Relaxed surfaces of Zn2CdMgO4 (Pmn21)

Miller indices refer to the conventional cell with roughly a = 6.7 Å, b = 5.7 Å, c = 5.3 Å. A slab's termination, or an adsorbate's site, needn't be the most stable one. Unless it was free, the lattice is the bulk crystal's, which may come from another functional.

A (010) slab (4 Cd, 4 Mg, 16 O and 8 Zn atoms), relaxed in r2SCAN:
32
Lattice="5.3187 0 0 0 6.6857 0 0 0 24.1008" pbc="T T F"
O 3.383 1.551 7.242
O 3.383 5.135 7.242
Zn 5.183 1.646 7.584
Zn 5.183 5.04 7.584
O 0.721 0 8.069
Mg 2.674 0 8.084
Cd 2.686 3.343 8.098
O 0.482 3.343 8.297
O 3.117 0 10.065
Cd 0.009 0 10.231
Mg 0.013 3.343 10.251
O 3.373 3.343 10.282
Zn 2.698 1.671 11.061
Zn 2.698 5.015 11.061
O 0.726 1.798 11.182
O 0.726 4.888 11.182
O 3.385 1.545 12.919
O 3.385 5.141 12.919
Zn 0.039 1.672 13.04
Zn 0.039 5.014 13.04
O 0.713 0 13.818
Mg 2.672 0 13.85
Cd 2.669 3.343 13.87
O 0.458 3.343 14.036
O 3.141 0 15.804
Cd 0.027 0 16.003
Mg 0.014 3.343 16.017
O 3.38 3.343 16.032
Zn 2.524 1.697 16.517
Zn 2.524 4.989 16.517
O 0.724 1.792 16.859
O 0.724 4.894 16.859

A (110) slab (6 Cd, 6 Mg, 24 O and 12 Zn atoms), relaxed in r2SCAN:
48
Lattice="5.3187 0 0 0 8.8206 0 0 0 26.7429" pbc="T T F"
Cd 2.581 1.757 7.265
O 0.482 1.864 7.266
O 3.386 8.679 7.604
Zn 5.21 0.165 7.818
O 0.712 5.004 8.402
Mg 0.016 3.225 8.581
O 3.373 3.199 8.73
Zn 2.532 4.916 8.698
O 0.708 8.046 9.286
Mg 2.667 8.091 9.292
Zn 0.019 6.235 9.687
O 3.371 6.316 9.679
O 0.713 2.647 10.366
Zn 2.678 2.454 10.474
O 3.119 0.542 10.782
Cd 0.032 0.637 10.854
O 0.456 5.699 11.621
Cd 2.681 5.672 11.663
Zn 0.028 3.764 11.826
O 3.371 3.613 11.904
Zn 2.69 8.813 12.65
O 0.722 8.751 12.787
Mg 0.02 6.96 13.085
O 3.375 7.039 13.207
O 0.716 3.001 13.536
Mg 2.679 3.08 13.658
O 3.382 1.289 13.956
Zn 0.031 1.227 14.093
O 0.712 6.427 14.838
Zn 2.687 6.276 14.917
O 3.116 4.341 15.122
Cd 0.021 4.368 15.08
Cd 2.691 0.583 15.888
O 0.46 0.677 15.961
Zn 0.019 7.585 16.269
O 3.372 7.393 16.377
O 0.712 3.724 17.064
Zn 2.679 3.804 17.056
Mg 0.007 1.948 17.451
O 3.367 1.994 17.457
Zn 5.191 5.124 18.045
O 0.713 6.84 18.013
Mg 2.675 6.815 18.161
O 3.371 5.036 18.341
Zn 2.551 1.054 18.925
O 0.727 1.36 19.139
O 3.141 8.176 19.476
Cd 5.24 8.283 19.478

A (210) slab (8 Cd, 8 Mg, 32 O and 16 Zn atoms), relaxed in r2SCAN:
64
Lattice="5.3187 0 0 0 13.3084 0 0 0 24.187" pbc="T T F"
O 0.734 2.642 7.176
O 0.697 12.319 7.255
Cd 2.546 5.821 7.448
O 0.457 5.859 7.428
O 0.694 9.128 7.384
Mg 2.554 12.421 7.442
Zn 2.502 2.479 7.692
Zn 2.502 9.173 7.702
Cd 0.032 0.842 8.1
Zn 0.035 10.764 8.134
O 3.371 10.821 8.099
Zn 0.038 4.137 8.158
Mg 0.002 7.551 8.219
O 3.142 0.763 8.252
O 3.382 4.042 8.331
O 3.367 7.601 8.367
O 0.732 3.984 10.082
O 0.721 7.606 10.076
Zn 2.667 0.83 10.239
Mg 2.69 4.102 10.196
O 0.463 10.837 10.182
Cd 2.679 10.812 10.231
O 0.712 0.811 10.254
Zn 2.675 7.472 10.261
O 3.382 2.48 11.009
Zn 0.041 2.445 11.088
Cd 0.056 5.803 11.085
O 3.141 5.765 11.134
Zn 0.034 9.133 11.084
Mg 0.025 12.517 11.117
O 3.379 9.016 11.231
O 3.381 12.609 11.237
O 0.721 8.97 12.95
O 0.72 12.563 12.956
O 0.482 2.505 13.053
Cd 2.715 2.468 13.102
Zn 2.701 5.826 13.099
Mg 2.684 9.061 13.07
Zn 2.693 12.446 13.103
O 0.723 5.79 13.178
Zn 0.016 0.798 13.926
Zn 0.008 7.44 13.948
O 3.371 7.46 13.933
Mg 0.03 4.168 13.991
O 3.123 10.742 14.004
Cd 0.019 10.767 13.956
O 3.381 0.664 14.111
O 3.391 4.287 14.105
O 0.708 0.669 15.82
O 0.722 4.228 15.856
O 0.482 7.507 15.935
Mg 2.661 0.719 15.968
Zn 2.697 4.134 16.029
Cd 2.692 7.429 16.087
O 0.711 10.758 16.088
Zn 2.695 10.815 16.053
Zn 5.161 5.791 16.495
Zn 5.161 12.406 16.485
Cd 5.205 2.449 16.739
Mg 5.214 9.157 16.745
O 3.116 2.411 16.759
O 3.353 12.451 16.803
O 3.356 9.259 16.932
O 3.393 5.628 17.011

A (100) slab (4 Cd, 4 Mg, 16 O and 8 Zn atoms), relaxed in r2SCAN with the first 16 atoms held:
32
Lattice="5.3187 0 0 0 5.7536 0 0 0 26.2039" pbc="T T F"
O 0.7 1.984 10.533
Zn 0.011 3.822 10.647
Zn 2.671 1.932 10.666
O 3.359 3.77 10.781
O 3.103 0.905 12.328
Cd 0.014 0.963 12.328
O 0.691 4.623 12.328
Mg 2.658 4.728 12.328
O 3.359 3.77 13.876
Zn 2.671 1.932 13.99
Zn 0.011 3.822 14.009
O 0.7 1.984 14.123
Mg 5.318 1.026 15.671
O 3.351 1.13 15.671
O 0.444 4.849 15.671
Cd 2.673 4.79 15.671
O 3.416 3.822 7.173
O 0.747 1.954 7.425
Zn 2.577 2.199 7.564
Zn 5.222 3.612 7.574
Mg 0.035 0.994 8.946
Cd 2.702 4.842 8.944
O 3.395 1.154 8.996
O 0.483 4.834 8.998
O 0.695 1.982 17.237
Zn 2.668 1.927 17.373
Zn 0.015 3.822 17.363
O 3.358 3.765 17.498
Cd 5.248 0.847 18.91
Mg 2.557 4.842 18.87
O 3.129 0.899 18.964
O 0.686 4.625 19.001

A (230) slab (14 Cd, 14 Mg, 56 O and 28 Zn atoms), relaxed in r2SCAN:
112
Lattice="5.3187 0 0 0 23.1237 0 0 0 27.7214" pbc="T T F"
O 3.387 0.438 7.139
Cd 2.594 2.365 7.229
O 0.493 2.452 7.264
Zn 5.203 0.685 7.421
O 0.72 22.55 8.639
Mg 2.679 22.577 8.643
O 3.386 20.813 8.744
Mg 0.021 3.535 8.813
O 3.379 3.482 8.95
O 0.716 5.31 9.026
O 3.391 9.001 8.979
Cd 2.585 10.929 8.973
O 0.487 11.029 9.01
Zn 5.194 20.894 9.08
Zn 5.214 9.262 9.249
Zn 2.537 5.164 9.295
O 3.119 0.445 10.377
O 0.72 2.597 10.434
Cd 2.695 19.659 10.37
Cd 0.028 0.549 10.494
Zn 2.687 2.375 10.492
Zn 0.024 6.24 10.546
O 0.713 8.091 10.538
Mg 2.672 8.132 10.542
O 0.478 19.748 10.526
O 3.376 6.316 10.558
Mg 0.02 12.125 10.552
O 0.714 13.913 10.619
O 3.379 17.665 10.557
O 3.375 12.078 10.682
Zn 5.193 17.914 10.759
Zn 2.535 13.785 10.884
O 0.717 16.752 12.014
O 3.378 3.224 12.126
Zn 0.034 3.397 12.092
Zn 0.02 14.884 12.108
O 3.375 14.98 12.107
Mg 2.668 16.799 12.096
Zn 2.701 22.579 12.073
O 3.125 9.106 12.24
O 0.715 11.26 12.22
Mg 0.012 20.718 12.228
O 0.72 22.53 12.205
O 0.462 5.327 12.33
Cd 0.039 9.195 12.342
Zn 2.68 11.043 12.266
O 3.364 20.733 12.284
Cd 2.689 5.282 12.37
O 3.383 0.499 13.616
O 0.721 2.271 13.589
Mg 2.687 2.318 13.719
Zn 0.033 0.421 13.755
O 3.106 17.72 13.815
Cd 0.004 17.774 13.819
Zn 2.697 19.679 13.827
O 0.713 19.843 13.825
O 3.372 11.907 13.896
Zn 0.037 12.071 13.895
O 0.447 14.03 13.907
Cd 2.663 13.975 13.902
Mg 0.027 6.308 14.002
Zn 2.692 8.205 13.967
O 3.381 6.355 14.132
O 0.723 8.127 14.106
Cd 0.03 3.344 15.352
O 3.121 3.298 15.392
O 0.704 11.017 15.438
Cd 2.699 22.555 15.38
O 3.379 9.22 15.516
Mg 2.671 11.032 15.493
O 3.374 20.489 15.501
Zn 0.02 20.707 15.455
O 0.466 22.644 15.481
Zn 2.693 5.229 15.629
O 0.719 5.402 15.595
Zn 0.042 9.17 15.649
Mg 0.008 14.951 15.625
O 0.716 16.77 15.615
Zn 2.679 16.866 15.614
O 3.376 14.998 15.708
Zn 5.194 17.965 16.837
Zn 2.534 13.836 16.962
O 0.716 19.671 17.039
O 3.373 17.837 17.102
Mg 0.013 0.494 17.18
O 3.372 0.535 17.184
O 0.717 2.31 17.163
Zn 2.683 2.386 17.175
Zn 0.028 6.251 17.23
Cd 2.687 8.077 17.228
O 3.138 12.001 17.195
O 0.719 14.085 17.165
Mg 2.68 19.625 17.17
O 3.379 6.029 17.287
O 0.459 8.181 17.345
Cd 0.035 12.091 17.351
Zn 5.197 3.462 18.426
Zn 2.555 22.488 18.472
Zn 2.534 10.855 18.641
O 3.375 3.315 18.695
O 3.146 20.721 18.711
Cd 5.245 20.821 18.749
O 0.731 22.748 18.742
O 0.719 5.143 18.772
Mg 2.68 5.091 18.909
O 0.727 10.936 18.978
Mg 0.019 9.173 19.078
O 3.379 9.2 19.082
Zn 2.543 7.941 20.3
O 3.152 6.174 20.458
Cd 5.253 6.261 20.493
O 0.728 8.188 20.582

A (120) slab (8 Cd, 8 Mg, 32 O and 16 Zn atoms), relaxed in r2SCAN:
64
Lattice="5.3187 0 0 0 14.5568 0 0 0 25.8637" pbc="T T F"
O 3.386 0.686 7.196
Cd 2.592 2.596 7.446
Zn 5.201 0.903 7.502
O 0.494 2.673 7.504
O 3.386 12.363 8.489
O 0.722 14.105 8.605
Mg 2.679 14.125 8.602
Zn 5.19 12.416 8.84
Mg 0.022 3.583 9.158
O 3.379 3.522 9.283
O 0.716 5.346 9.459
Zn 2.536 5.184 9.71
O 3.387 9.06 9.895
Cd 2.694 11.057 9.995
Zn 5.199 9.286 10.132
O 0.482 11.134 10.162
O 3.124 0.359 10.435
Cd 0.035 0.46 10.578
Zn 2.687 2.274 10.709
O 0.721 2.508 10.696
Zn 0.025 6.116 11.063
O 3.381 6.207 11.077
O 0.725 7.975 11.226
Mg 2.675 8.01 11.313
Mg 0.017 11.906 11.963
O 3.369 11.905 12.013
Zn 2.704 13.762 12.024
O 0.722 13.708 12.17
O 3.379 2.932 12.433
Zn 0.042 3.102 12.461
O 0.454 5.038 12.735
Cd 2.67 4.977 12.727
O 3.113 8.722 13.129
Cd 0.011 8.783 13.137
Zn 2.702 10.658 13.403
O 0.72 10.829 13.431
O 3.382 0.052 13.694
Zn 0.044 14.555 13.84
O 0.709 1.855 13.85
Mg 2.676 1.854 13.9
Mg 0.016 5.75 14.551
O 3.384 5.785 14.637
O 0.721 7.553 14.786
Zn 2.684 7.645 14.801
O 3.38 11.252 15.168
Zn 0.028 11.486 15.155
Cd 2.694 13.301 15.286
O 0.465 13.401 15.428
O 3.141 2.626 15.701
Zn 2.539 4.474 15.731
Cd 0.035 2.703 15.868
O 0.728 4.7 15.968
Zn 5.195 8.576 16.154
O 3.375 8.414 16.404
O 0.72 10.238 16.581
Mg 2.682 10.177 16.706
Zn 2.531 1.345 17.023
Mg 0.02 14.192 17.262
O 3.381 14.212 17.259
O 0.727 1.397 17.375
O 3.153 11.087 18.36
Cd 5.251 11.164 18.418
Zn 2.542 12.857 18.362
O 0.727 13.074 18.668
